Relaxed point defects in SiGe2Se6 (I-42d)

Each is one defect in a periodic cell, named by the atoms that it adds and removes. Nearby atoms may have rearranged, and its site needn't be the most stable one. Unless it was free, the lattice is the bulk crystal's, which may come from another functional.

One interstitial Si atom (Ge16Se48Si9, charge +3, atomic moments summing to 0.6 μB), relaxed in r2SCAN+rVV10:
73
Lattice="0 -11.5975 0 11.5975 0 0 -2.8994 2.8994 14.1987" pbc="T T T"
Se 7.391 -4.51 1.043
Se 4.206 -1.285 1.047
Se 1.261 -10.101 1.141
Se 10.333 -7.303 1.137
Se 1.434 -4.386 1.104
Se 10.153 -1.418 1.092
Se 7.086 -10.17 1.169
Se 4.511 -7.219 1.176
Si 5.801 -2.896 2.06
Ge 2.95 -5.802 2.229
Ge 8.643 0.004 2.217
Ge 8.868 -5.977 2.417
Ge 2.73 0.177 2.423
Se 10.18 -4.349 3.527
Se 1.421 -1.446 3.539
Se 10.018 -10.32 3.623
Se 4.292 -10.09 3.558
Se 7.303 -7.297 3.561
Se 1.572 -7.069 3.64
Se 4.433 -4.245 3.563
Se 7.163 -1.549 3.564
Ge 8.678 -8.76 4.829
Ge 2.91 -8.641 4.833
Ge 8.694 -3.105 4.848
Ge 2.904 -2.696 4.856
Se 1.386 -10.083 5.93
Se 10.21 -7.325 5.922
Se 1.469 -4.245 5.937
Se 10.122 -1.547 5.927
Se 7.163 -10.144 6.004
Se 4.439 -7.276 6.012
Se 7.118 -4.397 6.025
Se 4.483 -1.405 6.03
Si -0.002 -8.702 7.11
Si -0.003 -2.892 7.089
Si 5.801 -8.711 7.156
Si 5.8 -2.903 7.18
Se 1.412 -7.297 8.215
Se -1.381 -4.324 8.186
Se 1.376 -1.459 8.193
Se -1.415 1.502 8.232
Se 7.209 -7.322 8.288
Se 4.385 -4.303 8.273
Se 7.212 -1.508 8.29
Se 4.388 1.503 8.29
Ge 0.009 -5.81 9.423
Ge -0.018 0.016 9.442
Ge 5.811 -5.803 9.465
Ge 5.793 -0.004 9.479
Se -1.439 -7.247 10.619
Se 4.344 -7.249 10.648
Se 7.272 -4.351 10.627
Se 1.449 -4.341 10.613
Se 4.344 -1.454 10.68
Se -1.412 -1.43 10.688
Se 7.234 1.419 10.698
Se 1.435 1.453 10.657
Ge 2.889 -5.79 11.788
Ge 8.715 -5.802 11.808
Ge 2.884 0.004 11.814
Ge 8.707 -0.01 11.866
Se 1.456 -7.266 13.023
Se 7.259 -7.276 12.997
Se -1.441 -4.32 13.001
Se 4.33 -4.321 13.02
Se 1.504 -1.467 13.124
Se 7.337 -1.545 13.09
Se -1.531 1.537 13.089
Se 4.277 1.472 13.112
Si 2.888 -8.64 14.104
Si 2.903 -2.949 14.108
Si 8.629 -8.66 14.164
Si -2.826 -2.949 14.164

One interstitial Ge atom (Ge17Se48Si8, charge +4), relaxed in r2SCAN+rVV10:
73
Lattice="0 -11.5975 0 11.5975 0 0 -2.8994 2.8994 14.1987" pbc="T T T"
Se 1.45 -4.372 0.97
Se 10.127 -1.439 0.977
Se 1.322 -10.201 1.149
Se 7.251 -10.24 1.08
Se 4.331 -7.191 1.073
Se 10.26 -7.228 1.119
Se 7.173 -4.39 1.082
Se 4.398 -1.439 1.116
Ge 8.647 -5.871 2.166
Ge 2.929 0.037 2.207
Ge -0.011 -2.906 2.324
Ge 2.979 -5.858 2.447
Ge 8.6 0.031 2.46
Se 1.455 -7.258 3.543
Se 4.341 -4.271 3.516
Se 7.231 -1.542 3.535
Se 4.28 -10.255 3.596
Se 10.124 -10.167 3.555
Se 7.302 -7.159 3.576
Se 10.136 -4.384 3.653
Se 1.419 -1.437 3.68
Ge 2.892 -8.707 4.786
Ge 8.68 -8.709 4.776
Ge 2.908 -3.056 4.929
Ge 8.655 -2.782 4.934
Se 1.381 -10.111 5.946
Se 7.159 -10.112 5.917
Se 4.408 -7.294 5.921
Se 10.187 -7.306 5.942
Se 1.318 -4.392 6.018
Se 7.208 -4.323 5.989
Se 4.359 -1.526 5.991
Se 10.25 -1.45 6.022
Si -0.018 -8.708 7.105
Si 5.785 -8.704 7.09
Si -0.018 -2.925 7.193
Si 5.784 -2.923 7.152
Se 1.407 -7.328 8.224
Se 7.2 -7.309 8.208
Se 4.38 -4.336 8.24
Se 1.407 -1.506 8.245
Se 7.184 -1.485 8.215
Se -1.432 1.493 8.212
Se 4.356 1.498 8.187
Se -1.433 -4.337 8.266
Ge 5.78 -5.852 9.434
Ge 0.016 -5.83 9.439
Ge -0.012 0.014 9.416
Ge 5.757 0.013 9.4
Se 1.46 -4.388 10.632
Se -1.468 -1.447 10.591
Se 4.337 -1.44 10.609
Se 1.435 1.453 10.615
Se 7.216 1.46 10.593
Se -1.426 -7.256 10.67
Se 4.35 -7.277 10.66
Se 7.212 -4.395 10.651
Ge 8.668 0.003 11.728
Ge 2.904 -5.824 11.83
Ge 8.696 -5.814 11.799
Ge 2.871 -0.009 11.783
Se -1.513 -4.28 13.037
Se 1.471 -1.516 13.009
Se 7.218 -1.456 12.984
Se -1.457 1.432 12.993
Se 4.276 1.47 13.028
Se 1.493 -7.294 13.08
Se 7.294 -7.321 13.056
Se 4.301 -4.326 13.065
Si -2.798 -8.693 14.045
Si 8.576 -2.915 14.031
Si 2.877 -2.909 14.123
Si 2.89 2.874 14.15

One interstitial Ge atom (Ge17Se48Si8, charge +2), loosely relaxed in r2SCAN+rVV10:
73
Lattice="0 -11.5975 0 11.5975 0 0 -2.8994 2.8994 14.1987" pbc="T T T"
Si 5.61 -11.397 0.085
Si 0.19 -6 0.105
Se 7.182 -10.13 1.138
Se 10.211 -7.271 1.15
Se 7.241 -4.36 1.121
Se 10.151 -1.441 1.146
Se 1.313 -10.269 1.23
Se 4.475 -7.119 1.197
Se 1.412 -4.449 1.204
Se 4.389 -1.339 1.195
Ge 2.958 -5.773 2.443
Ge 8.783 -5.815 2.365
Ge 2.866 -0.004 2.445
Ge 8.584 0.003 2.369
Se 10.069 -10.184 3.543
Se 7.259 -7.189 3.54
Se 10.149 -4.31 3.548
Se 4.321 -10.129 3.574
Se 1.509 -7.246 3.574
Se 4.391 -4.307 3.595
Se 1.477 -1.497 3.61
Se 7.212 -1.49 3.563
Ge 8.654 -8.696 4.744
Ge 2.908 -8.694 4.811
Ge 2.943 -2.9 4.83
Ge 8.684 -2.904 4.785
Se 1.369 -10.097 5.946
Se 7.153 -10.1 5.94
Se 10.171 -7.29 5.902
Se 10.21 -1.513 5.95
Se 4.402 -7.295 6.018
Se 1.441 -4.335 5.977
Se 7.207 -4.293 6.019
Se 4.436 -1.467 6.009
Si -0.047 -8.688 7.053
Si 5.801 -8.704 7.132
Si 0.015 -2.934 7.069
Si 5.824 -2.87 7.148
Se -1.469 1.492 8.149
Se 1.375 -7.314 8.191
Se -1.413 -4.305 8.198
Se 1.428 -1.501 8.158
Se 7.205 -7.348 8.302
Se 4.431 -4.236 8.315
Se 7.231 -1.482 8.32
Se 4.401 1.508 8.316
Ge -0.012 0.005 9.273
Ge -0.011 -5.804 9.388
Ge 5.81 -5.802 9.454
Ge 5.812 0.012 9.472
Se 1.352 1.472 10.522
Se -1.418 -7.268 10.607
Se 1.423 -4.342 10.581
Se -1.339 -1.462 10.552
Se 4.307 -7.179 10.656
Se 7.305 -4.429 10.671
Se 4.401 -1.332 10.888
Se 7.228 1.351 10.884
Ge 2.842 -5.741 11.837
Ge 8.909 -0.058 11.828
Ge 2.691 0.065 11.807
Ge 8.761 -5.866 11.859
Se 7.631 -1.85 12.839
Se 3.971 1.849 12.823
Se 4.27 -4.24 13.026
Se 7.325 -7.356 13.05
Se 1.351 -7.116 13.113
Se -1.348 -4.48 13.128
Se 1.405 -1.439 13.107
Se -1.407 1.446 13.129
Ge 5.802 -0.004 13.393
Si 2.874 -2.847 14.148
Si -2.878 2.849 14.176

One interstitial Ge atom (Ge17Se48Si8, charge +3, atomic moments summing to 0.7 μB), loosely relaxed in r2SCAN+rVV10:
73
Lattice="0 -11.5975 0 11.5975 0 0 -2.8994 2.8994 14.1987" pbc="T T T"
Se 1.648 -4.543 0.915
Se 9.93 -1.28 0.913
Se 7.094 -10.15 1.112
Se 4.488 -7.283 1.115
Se 7.214 -4.395 1.102
Se 4.354 -1.427 1.101
Se 1.298 -10.191 1.162
Se 10.282 -7.226 1.162
Ge -0.007 -2.906 2.096
Ge 8.683 -5.855 2.243
Ge 2.891 0.029 2.248
Ge 3.037 -5.943 2.393
Ge 8.54 0.111 2.398
Se 10.084 -10.146 3.547
Se 1.486 -7.272 3.546
Se 4.345 -4.321 3.508
Se 7.221 -1.498 3.517
Se 4.272 -10.231 3.59
Se 7.299 -7.183 3.591
Se 10.115 -4.396 3.666
Se 1.457 -1.42 3.679
Ge 2.878 -8.733 4.807
Ge 8.685 -8.693 4.808
Ge 2.911 -3.041 4.868
Ge 8.658 -2.786 4.868
Se 7.172 -10.11 5.95
Se 4.39 -7.312 5.944
Se 1.378 -10.136 5.984
Se 10.2 -7.309 5.986
Se 1.336 -4.381 5.999
Se 7.214 -4.294 5.978
Se 4.353 -1.522 5.972
Se 10.238 -1.457 6.006
Si -0.016 -8.728 7.128
Si 5.78 -8.709 7.103
Si 5.787 -2.902 7.125
Si -0.007 -2.917 7.161
Se 1.409 -7.34 8.238
Se 7.198 -7.302 8.203
Se -1.426 -4.322 8.245
Se 4.377 -4.312 8.214
Se 7.194 -1.481 8.21
Se -1.443 1.482 8.237
Se 4.364 1.483 8.206
Se 1.408 -1.512 8.25
Ge 0.006 -5.828 9.417
Ge 5.775 -5.824 9.405
Ge -0.019 -0.008 9.427
Ge 5.775 0.004 9.414
Se -1.46 -7.267 10.603
Se 4.341 -7.259 10.62
Se 1.454 -4.386 10.609
Se 7.237 -4.375 10.587
Se 7.216 1.437 10.648
Se -1.457 -1.443 10.655
Se 4.372 -1.431 10.657
Se 1.416 1.411 10.655
Ge 2.892 -5.824 11.813
Ge 8.688 -5.812 11.756
Ge 2.885 -0.018 11.827
Ge 8.675 -0.002 11.804
Se 1.442 -7.286 13.021
Se 7.251 -7.267 12.995
Se -1.484 -4.339 12.985
Se 4.325 -4.338 13.008
Se 1.523 -1.557 13.037
Se 4.246 1.519 13.041
Se 7.298 -1.476 13.115
Se -1.532 1.464 13.109
Si 8.676 -8.632 14.088
Si 8.695 -2.978 14.089
Si 2.827 -8.686 14.151
Si 2.947 -2.942 14.151

One interstitial Ge atom (Ge17Se48Si8, charge +1, atomic moments summing to 0.6 μB), relaxed in r2SCAN+rVV10:
73
Lattice="0 -11.5975 0 11.5975 0 0 -2.8994 2.8994 14.1987" pbc="T T T"
Si 5.582 -11.382 0.107
Si 0.147 -5.938 0.067
Se 7.174 -10.113 1.14
Se 10.214 -7.255 1.137
Se 7.253 -4.38 1.13
Se 10.16 -1.44 1.092
Se 4.442 -7.145 1.193
Se 1.396 -4.419 1.196
Se 4.38 -1.324 1.235
Se 1.284 -10.228 1.295
Ge 8.593 -0.014 2.319
Ge 2.931 -5.772 2.416
Ge 8.761 -5.824 2.352
Ge 2.851 0.021 2.461
Se 10.055 -10.191 3.529
Se 7.219 -1.494 3.54
Se 4.303 -10.119 3.612
Se 1.489 -7.242 3.57
Se 7.266 -7.203 3.56
Se 4.397 -4.326 3.566
Se 10.137 -4.332 3.555
Se 1.49 -1.495 3.636
Ge 2.887 -8.669 4.829
Ge 8.643 -8.724 4.761
Ge 2.975 -2.912 4.817
Ge 8.682 -2.909 4.774
Se 10.154 -7.326 5.947
Se 1.464 -4.366 5.929
Se 10.225 -1.533 5.927
Se 1.36 -10.097 5.954
Se 7.14 -10.117 5.963
Se 4.389 -7.276 6.031
Se 4.467 -1.477 6.005
Se 7.214 -4.266 6.065
Si 0.047 -2.958 7.025
Si -0.068 -8.731 7.099
Si 5.769 -8.714 7.134
Si 5.846 -2.838 7.207
Se 1.502 -1.51 8.015
Se -1.389 -4.336 8.135
Se 1.367 -7.353 8.226
Se -1.451 1.403 8.187
Se 4.335 1.488 8.247
Se 7.178 -7.357 8.297
Se 4.427 -4.228 8.326
Se 7.22 -1.434 8.411
Ge 0.053 -0.116 9.26
Ge -0.013 -5.807 9.387
Ge 5.8 -5.806 9.468
Ge 5.749 0.084 9.531
Se 1.395 1.42 10.463
Se -1.436 -7.263 10.593
Se 1.409 -4.329 10.574
Se -1.098 -1.644 10.576
Se 4.309 -7.186 10.69
Se 7.297 -4.415 10.665
Se 4.385 -1.331 10.926
Se 6.91 1.499 11.046
Ge 9.015 0.028 11.584
Ge 2.822 -5.735 11.845
Ge 8.759 -5.848 11.857
Ge 2.682 0.065 11.852
Se 7.718 -1.812 12.699
Se 3.931 1.885 12.835
Se 4.258 -4.24 13.032
Se 7.354 -7.343 13.075
Se 1.325 -7.09 13.138
Se -1.377 -4.48 13.161
Se 1.414 -1.431 13.181
Ge 5.903 0.039 13.228
Se -1.371 1.465 13.173
Si 2.882 -2.854 14.195
Si -2.821 2.853 14.176

Se in place of one Si atom (Ge16Se49Si7, charge +2), loosely relaxed in r2SCAN+rVV10:
72
Lattice="0 -11.5975 0 11.5975 0 0 -2.8994 2.8994 14.1987" pbc="T T T"
Se 11.568 -0.011 0.025
Se 4.463 -7.242 1.027
Se 7.117 -4.334 1.035
Se 7.329 -10.322 1.096
Se 4.236 -1.255 1.098
Se 10.203 -7.158 1.157
Se 1.364 -4.444 1.16
Se 10.084 -1.928 1.596
Se 1.582 -9.596 1.674
Ge 2.943 -5.873 2.192
Ge 8.64 -5.71 2.193
Ge 8.579 -0.205 2.482
Ge 3.046 0.223 2.531
Se 9.949 -3.838 3.242
Se 1.648 -7.764 3.278
Se 10.063 -10.254 3.523
Se 7.339 -7.103 3.585
Se 4.253 -4.477 3.566
Se 1.537 -1.318 3.55
Se 4.642 -10.25 3.835
Se 6.997 -1.334 3.799
Ge 8.759 -8.658 4.709
Ge 2.845 -2.927 4.71
Ge 8.497 -2.741 4.915
Ge 3.125 -8.875 4.958
Se 10.336 -7.28 5.838
Se 1.286 -4.319 5.838
Se 1.439 -10.158 6.014
Se 7.252 -9.989 5.988
Se 4.398 -7.228 6.049
Se 7.209 -4.372 6.02
Se 4.366 -1.61 5.979
Se 10.157 -1.451 6.007
Si 0.05 -8.685 7.086
Si 5.759 -2.985 7.143
Si -0.046 -2.922 7.073
Si 5.851 -8.624 7.164
Se 1.442 -7.292 8.23
Se -1.415 -4.333 8.22
Se 1.38 -1.531 8.187
Se 7.157 -1.545 8.223
Se -1.397 1.53 8.179
Se 4.424 1.534 8.21
Se 7.259 -7.25 8.286
Se 4.358 -4.372 8.261
Ge 0.026 -5.798 9.415
Ge -0.016 -0.004 9.378
Ge 5.768 -0.018 9.405
Ge 5.812 -5.794 9.482
Se -1.416 -7.226 10.632
Se 1.483 -4.366 10.604
Se -1.447 -1.45 10.593
Se 4.305 -1.428 10.606
Se 1.399 1.432 10.62
Se 7.243 1.402 10.586
Se 4.425 -7.246 10.73
Se 7.254 -4.331 10.652
Ge 2.912 -5.793 11.834
Ge 8.72 -5.784 11.797
Ge 2.857 0.002 11.812
Ge 8.668 -0.045 11.78
Se 7.265 -7.336 12.902
Se -1.489 -4.313 13.047
Se 4.318 -4.276 13.007
Se 1.443 -1.491 13.005
Se 7.269 -1.516 13.023
Se -1.514 1.474 12.958
Se 1.51 -7.268 13.059
Se 4.252 1.477 13.051
Si 2.885 -2.88 14.089
Si 8.686 -2.907 14.133
Si 2.887 -8.692 14.18

Se in place of one Si atom (Ge16Se49Si7, charge +1, atomic moments summing to 0.7 μB), relaxed in r2SCAN+rVV10:
72
Lattice="0 -11.5975 0 11.5975 0 0 -2.8994 2.8994 14.1987" pbc="T T T"
Se 0.022 -0.006 0.064
Se 7.231 -10.229 1.112
Se 4.403 -7.197 1.117
Se 10.207 -7.204 1.136
Se 1.381 -4.4 1.145
Se 7.199 -4.396 1.111
Se 4.339 -1.352 1.12
Se 10.068 -1.597 1.302
Se 1.514 -9.949 1.374
Ge 2.913 -5.797 2.318
Ge 8.682 -5.802 2.316
Ge 8.624 -0.061 2.402
Ge 2.972 0.094 2.422
Se 1.542 -7.363 3.471
Se 7.278 -7.251 3.549
Se 4.317 -4.343 3.543
Se 10.065 -4.255 3.473
Se 10.096 -10.206 3.557
Se 1.497 -1.372 3.56
Se 7.153 -1.442 3.63
Se 4.466 -10.158 3.658
Ge 2.874 -2.899 4.745
Ge 2.993 -8.709 4.805
Ge 8.715 -8.695 4.757
Ge 8.618 -2.898 4.788
Se 10.23 -7.287 5.93
Se 1.373 -4.321 5.915
Se 1.435 -10.091 5.956
Se 7.227 -10.073 6.004
Se 4.431 -7.25 5.997
Se 7.168 -4.346 5.985
Se 4.373 -1.526 5.981
Se 10.164 -1.514 5.951
Si 0.026 -8.686 7.076
Si 5.817 -8.675 7.125
Si -0.021 -2.921 7.061
Si 5.771 -2.929 7.109
Se 1.422 -7.292 8.224
Se -1.404 -4.316 8.221
Se 1.392 -1.522 8.186
Se 7.172 -1.519 8.232
Se -1.387 1.505 8.194
Se 4.396 1.52 8.234
Se 7.216 -7.284 8.27
Se 4.373 -4.31 8.264
Ge 0.017 -5.795 9.418
Ge -0.005 -0.02 9.384
Ge 5.777 -0.006 9.422
Ge 5.802 -5.788 9.453
Se -1.454 -7.217 10.628
Se 1.455 -4.364 10.637
Se -1.429 -1.476 10.604
Se 4.335 -1.431 10.64
Se 7.271 1.413 10.605
Se 4.407 -7.225 10.717
Se 7.224 -4.327 10.671
Se 1.401 1.413 10.65
Ge 8.714 -5.759 11.806
Ge 8.699 -0.051 11.779
Ge 2.878 -0.007 11.844
Ge 2.897 -5.792 11.856
Se -1.422 1.446 12.935
Se 7.245 -7.278 12.966
Se 1.495 -7.29 13.056
Se -1.497 -4.303 13.066
Se 4.294 -4.292 13.054
Se 1.48 -1.497 13.055
Se 7.304 -1.487 13.057
Se 4.272 1.493 13.053
Si 2.886 -8.695 14.189
Si 2.892 -2.891 14.181
Si 8.694 -2.9 14.192

Se in place of one Ge atom (Ge15Se49Si8, charge +2), relaxed in r2SCAN+rVV10:
72
Lattice="0 -11.5975 0 11.5975 0 0 -2.8994 2.8994 14.1987" pbc="T T T"
Si 11.428 -5.664 0.101
Si 6.013 -0.167 0.172
Se 1.539 -10.16 0.97
Se 4.287 -7.222 1.035
Se 10.252 -1.274 1.144
Se 7.183 -10.136 1.209
Se 10.24 -7.264 1.173
Se 7.192 -4.524 1.182
Se 1.341 -4.353 1.182
Se 4.453 -1.457 1.201
Ge 2.84 -5.818 2.325
Ge 2.933 0.025 2.301
Ge 8.71 -5.888 2.406
Ge 8.74 0.068 2.397
Se 4.348 -10.124 3.514
Se 4.283 -4.371 3.522
Se 1.454 -1.405 3.474
Se 7.289 -1.436 3.502
Se 10.185 -10.112 3.591
Se 1.443 -7.272 3.564
Se 7.276 -7.309 3.612
Se 10.117 -4.379 3.564
Ge 2.913 -8.705 4.739
Ge 2.872 -2.863 4.695
Ge 8.667 -2.912 4.728
Ge 8.711 -8.743 4.826
Se 4.43 -7.31 5.919
Se 7.136 -4.294 5.901
Se 4.353 -1.46 5.912
Se 10.149 -1.489 5.925
Se 7.218 -10.166 5.999
Se 1.447 -10.14 5.951
Se 1.398 -4.257 5.955
Se 10.188 -7.346 6.067
Si -0.086 -2.915 7.039
Si 5.738 -2.886 7.031
Si 0.085 -8.727 7.089
Si 5.812 -8.717 7.066
Se 1.456 -7.3 8.218
Se 7.212 -7.297 8.177
Se -1.447 -4.34 8.179
Se 4.337 -4.294 8.152
Se 1.309 -1.527 8.231
Se 7.136 -1.538 8.227
Se -1.355 1.468 8.213
Se 4.403 1.529 8.243
Ge 5.787 -5.774 9.304
Ge 0.005 -5.804 9.355
Ge 5.777 -0.003 9.417
Se -0.035 -0.039 9.519
Se 4.422 -7.259 10.529
Se 7.192 -4.308 10.507
Se 4.151 -1.268 10.602
Se 7.398 1.293 10.572
Se -1.415 -7.188 10.66
Se 1.419 -4.4 10.655
Se -1.461 -1.863 11.056
Se 1.56 1.986 11.186
Ge 2.957 -5.85 11.696
Ge 8.646 -5.721 11.691
Ge 8.615 -0.175 11.973
Ge 3.016 0.208 12.058
Se 1.675 -7.773 12.793
Se -1.655 -3.852 12.753
Se 7.348 -7.182 13.037
Se -1.543 1.422 13.032
Se 4.242 -4.41 13.069
Se 1.564 -1.4 13.094
Se 7.061 -1.405 13.248
Se 4.6 1.402 13.323
Si -2.848 -8.642 14.124
Si 2.864 -2.939 14.181

Se in place of one Ge atom (Ge15Se49Si8, charge +1, atomic moments summing to 0.7 μB), relaxed in r2SCAN+rVV10:
72
Lattice="0 -11.5975 0 11.5975 0 0 -2.8994 2.8994 14.1987" pbc="T T T"
Si 0.002 -11.58 0.012
Si 5.795 -5.813 0.004
Si 5.834 0.001 0.02
Se 1.42 -10.191 1.134
Se 7.215 -10.175 1.144
Se 4.388 -7.214 1.122
Se 10.188 -7.207 1.119
Se 1.389 -4.409 1.129
Se 7.201 -4.41 1.13
Se 4.419 -1.397 1.134
Se 10.209 -1.391 1.148
Ge 2.888 -5.816 2.331
Ge 8.698 -5.807 2.339
Ge 2.912 -0.002 2.338
Ge 8.703 0.007 2.348
Se 7.256 -7.245 3.549
Se 4.338 -4.363 3.512
Se 1.474 -1.458 3.535
Se 4.331 -10.144 3.557
Se 10.131 -10.136 3.558
Se 1.455 -7.255 3.555
Se 10.123 -4.356 3.554
Se 7.275 -1.445 3.56
Ge 8.686 -8.694 4.748
Ge 2.905 -2.923 4.72
Ge 2.893 -8.703 4.76
Ge 8.693 -2.905 4.763
Se 1.436 -4.356 5.946
Se 4.379 -1.515 5.95
Se 10.238 -1.521 5.948
Se 1.362 -10.095 5.963
Se 7.221 -10.102 5.989
Se 4.391 -7.303 5.963
Se 10.151 -7.265 5.982
Se 7.2 -4.308 5.97
Si 5.794 -8.698 7.096
Si -0.001 -8.645 7.073
Si 0.001 -2.974 7.056
Si 5.788 -2.909 7.087
Se 1.405 -7.297 8.246
Se 7.191 -7.297 8.229
Se -1.408 -4.317 8.236
Se 4.391 -4.297 8.233
Se 1.488 -1.667 8.185
Se 7.184 -1.506 8.229
Se 4.39 1.5 8.229
Se -1.477 1.631 8.225
Ge 5.797 -5.794 9.431
Se 0.026 0.023 9.429
Ge 5.79 0 9.425
Ge -0.001 -5.801 9.45
Se 4.352 -7.227 10.637
Se 7.258 -4.365 10.627
Se 4.314 -1.409 10.63
Se 7.263 1.43 10.617
Se -1.439 -7.231 10.666
Se 1.44 -4.365 10.659
Se -1.451 -1.432 10.684
Se 1.456 1.509 10.794
Ge 2.901 -5.803 11.845
Ge 8.693 -5.794 11.849
Ge 2.934 0.009 11.923
Ge 8.667 0.026 11.893
Se 1.528 -7.354 13.019
Se -1.509 -4.265 13.023
Se 7.27 -1.521 13.026
Se 7.302 -7.292 13.068
Se 4.292 -4.307 13.062
Se 1.503 -1.48 13.089
Se -1.504 1.493 13.082
Se 4.354 1.51 13.088
Si 8.682 -2.898 14.191

Si in place of one Se atom (Ge16Se47Si9, charge -2), relaxed in r2SCAN+rVV10:
72
Lattice="0 -11.5975 0 11.5975 0 0 -2.8994 2.8994 14.1987" pbc="T T T"
Si 11.569 -5.808 0.023
Si 5.769 -5.755 0.067
Si 5.855 0.007 0.142
Se 10.094 -1.632 0.746
Se 7.365 -10.234 1.209
Si 1.073 -10.139 1.191
Se 4.371 -7.19 1.156
Se 10.13 -7.164 1.156
Se 1.368 -4.403 1.159
Se 7.187 -4.345 1.151
Se 4.439 -1.357 1.27
Ge 9.103 -0.051 2.177
Ge 2.751 0.073 2.297
Ge 2.862 -5.812 2.372
Ge 8.618 -5.788 2.416
Se 10.934 -10.211 2.822
Se 10.128 -4.306 3.519
Se 4.281 -10.194 3.606
Se 1.442 -7.243 3.604
Se 4.322 -4.4 3.576
Se 1.464 -1.505 3.593
Se 7.546 -1.198 3.604
Se 7.234 -7.131 3.707
Ge 8.741 -8.95 4.53
Ge 2.901 -8.711 4.787
Ge 2.911 -2.904 4.76
Ge 8.75 -2.861 4.77
Se 4.461 -1.487 5.9
Se 1.385 -10.078 6.011
Se 7.067 -10.087 6.041
Se 10.09 -7.36 5.966
Se 4.324 -7.28 6.039
Se 1.451 -4.327 6.008
Se 7.222 -4.255 5.963
Se 10.249 -1.498 6.016
Si -0.058 -8.652 7.065
Si 5.737 -8.704 7.142
Si 0.055 -2.913 7.111
Si 5.803 -2.877 7.097
Se -1.369 -4.301 8.23
Se 4.386 -4.259 8.239
Se 1.451 -1.511 8.248
Se -1.406 1.482 8.215
Se 1.372 -7.332 8.283
Se 7.135 -7.27 8.266
Se 7.166 -1.48 8.266
Se 4.321 1.563 8.372
Ge 0.01 -0.004 9.399
Ge 0 -5.805 9.458
Ge 5.761 -5.77 9.468
Ge 5.742 0.013 9.453
Se -1.415 -1.487 10.574
Se 7.262 1.39 10.631
Se -1.458 -7.211 10.665
Se 4.277 -7.175 10.681
Se 1.406 -4.366 10.716
Se 7.225 -4.344 10.661
Se 4.332 -1.418 10.714
Se 1.421 1.427 10.654
Ge 8.752 -0.048 11.782
Ge 2.858 -5.772 11.948
Ge 8.641 -5.816 11.862
Ge 2.853 0.016 11.893
Se 7.245 -7.417 12.884
Se -1.441 1.461 12.934
Se 7.329 -1.54 12.989
Se -1.549 -4.314 13.076
Se 4.264 -4.259 13.123
Se 1.462 -1.487 13.102
Se 4.259 1.516 13.072
Se 1.519 -7.295 13.213
Si 8.675 2.781 14.079

Si in place of one Se atom (Ge16Se47Si9, charge -1, atomic moments summing to 0.5 μB), loosely relaxed in r2SCAN+rVV10:
72
Lattice="0 -11.5975 0 11.5975 0 0 -2.8994 2.8994 14.1987" pbc="T T T"
Si 11.572 -5.855 0.049
Si 5.782 -5.734 0.047
Si 5.854 -11.565 0.083
Se 10.113 -1.647 0.79
Se 7.358 -10.206 1.157
Se 4.407 -7.17 1.16
Se 10.091 -7.147 1.186
Se 1.377 -4.437 1.151
Se 7.183 -4.324 1.15
Se 4.428 -1.322 1.237
Si 0.962 -10.431 1.329
Ge 9.062 -0.028 2.138
Ge 2.889 -5.812 2.373
Ge 8.584 -5.769 2.438
Ge 2.868 0.099 2.381
Se 10.896 -10.232 2.919
Se 10.113 -4.305 3.537
Se 4.346 -10.123 3.622
Se 1.453 -7.279 3.554
Se 4.338 -4.379 3.563
Se 1.505 -1.469 3.58
Se 7.549 -1.167 3.587
Se 7.198 -7.121 3.717
Ge 8.74 -8.882 4.583
Ge 2.9 -8.687 4.817
Ge 2.924 -2.91 4.761
Ge 8.757 -2.832 4.769
Se 7.218 -4.236 5.931
Se 4.447 -1.482 5.907
Se 1.381 -10.064 6.015
Se 10.107 -7.313 6.006
Se 1.423 -4.318 5.961
Se 10.259 -1.473 6.005
Se 7.088 -10.04 6.066
Se 4.319 -7.267 6.067
Si -0.056 -8.633 7.092
Si 0.054 -2.902 7.102
Si 5.808 -2.872 7.087
Si 5.731 -8.694 7.176
Se -1.375 -4.288 8.215
Se 4.385 -4.239 8.236
Se 1.472 -1.516 8.23
Se -1.396 1.485 8.236
Se 1.396 -7.319 8.291
Se 7.13 -7.26 8.29
Se 7.169 -1.483 8.255
Se 4.307 1.563 8.389
Ge 0.001 -5.791 9.435
Ge 0.026 -0.023 9.386
Ge 5.743 0.004 9.436
Ge 5.756 -5.749 9.465
Se -1.461 -7.204 10.634
Se -1.383 -1.526 10.571
Se 1.432 1.405 10.644
Se 7.278 1.353 10.622
Se 4.264 -7.143 10.673
Se 1.376 -4.339 10.706
Se 7.237 -4.34 10.672
Se 4.34 -1.421 10.708
Ge 8.756 -0.108 11.748
Ge 8.632 -5.841 11.846
Ge 2.836 -5.739 11.926
Ge 2.87 0.012 11.887
Se 7.199 -7.437 12.843
Se -1.453 1.433 12.901
Se 7.358 -1.602 12.977
Se 4.272 1.538 13.047
Se 4.264 -4.247 13.098
Se 1.461 -1.467 13.099
Se 1.503 -7.279 13.18
Se -1.559 -4.494 13.224
Si 8.607 2.725 13.954
